Relaxed point defects in FeCo3B4 (Pm)

Each is one defect in a periodic cell, named by the atoms that it adds and removes. Nearby atoms may have rearranged, and its site needn't be the most stable one. Unless it was free, the lattice is the bulk crystal's, which may come from another functional.

Be in place of one Fe atom (B48BeCo36Fe11, net moment 9.7 μB), relaxed in r2SCAN:
96
Lattice="-7.7928 0 -5.1542 7.8948 0 -5.2442 -0.051 -9.0355 5.1992" pbc="T T T"
B 0.07 -1.517 -8.862
Co 1.053 -3.011 -7.831
Co -0.919 -4.512 -7.061
Co 2.997 -1.499 -7.089
Co -0.912 -1.515 -7.046
B 1.075 -4.511 -6.336
B -2.848 -1.503 -6.315
B 1.072 -1.509 -6.324
B -1.909 -3.01 -5.95
B 2.027 -3.007 -5.975
Fe 0.07 -5.996 -5.193
Fe -3.871 -2.99 -5.177
Fe 0.063 -3.018 -5.199
Fe 4.003 -2.987 -5.222
Co -1.864 -7.594 -4.474
Co 1.924 -7.607 -4.483
Co 2.014 -4.505 -4.46
Co 1.998 -1.509 -4.451
Co 5.98 -1.438 -4.518
Co -1.93 -4.506 -4.432
Co -1.923 -1.508 -4.435
Co -5.92 -1.425 -4.439
B 0.019 -7.516 -3.663
B -3.902 -4.516 -3.663
B 0.015 -4.515 -3.688
B 3.942 -4.517 -3.708
B -3.919 -1.501 -3.673
B 0.01 -1.504 -3.675
B 3.943 -1.498 -3.711
B 2.951 -6.022 -3.362
B 2.964 -3.01 -3.356
B 6.875 -3.01 -3.394
B -0.941 -9.034 -3.308
B -4.88 -6.022 -3.311
B -0.969 -6.022 -3.349
B -4.893 -3.01 -3.317
B -0.964 -3.005 -3.325
Co 4.921 -3.002 -2.651
Co -2.92 -9.034 -2.603
Co 0.983 -9.034 -2.614
Co -2.923 -6.031 -2.606
Co 1.002 -6.022 -2.632
Co 4.917 -6.036 -2.644
Co -2.927 -2.997 -2.598
Co 0.987 -3.011 -2.616
Co 2.946 -7.533 -1.89
Co -0.97 -4.521 -1.862
Co 2.96 -4.516 -1.871
Co 2.955 -1.509 -1.885
Co -4.889 -7.524 -1.84
Co -0.962 -7.518 -1.846
Co -4.884 -4.516 -1.826
Co -0.94 -1.457 -1.799
B 4.932 -7.524 -1.172
B 4.947 -4.52 -1.157
B -6.82 -7.51 -1.103
B -2.899 -7.53 -1.115
B 1.021 -7.523 -1.125
B -2.897 -4.512 -1.112
B 1.024 -4.521 -1.137
B -2.911 -1.508 -1.127
B 1.024 -1.522 -1.148
B -5.864 -9.034 -0.755
B -1.948 -9.034 -0.754
B 1.96 -9.034 -0.754
B 5.838 -9.034 -0.834
B -1.96 -6.022 -0.751
B 1.976 -6.025 -0.776
B 5.904 -6.027 -0.794
B 1.959 -3.013 -0.761
B -5.885 -6.019 -0.716
B -1.939 -3.006 -0.749
Fe -3.911 -9.034 0.016
Fe 0.01 -9.034 0.006
Fe 3.923 -9.034 -0.029
Fe -3.922 -6.043 0.022
Fe 0.012 -6.014 0.001
Fe 3.952 -6.046 -0.022
Fe 0.019 -3.036 0.006
Be -0.065 0.001 -0.048
Co 1.947 -7.524 0.748
Co 1.963 -4.527 0.74
Co -1.974 -7.525 0.764
Co -1.981 -4.527 0.767
B -3.97 -7.532 1.526
B -0.041 -7.529 1.524
B 3.892 -7.534 1.489
B -0.036 -4.518 1.511
B 2.91 -9.034 1.841
B -4.949 -9.034 1.889
B -1.014 -9.034 1.861
B -1.015 -6.028 1.874
Co -2.988 -9.034 2.575
Co 0.945 -9.034 2.605
Co 0.936 -6.022 2.584
Co -0.991 -7.576 3.4
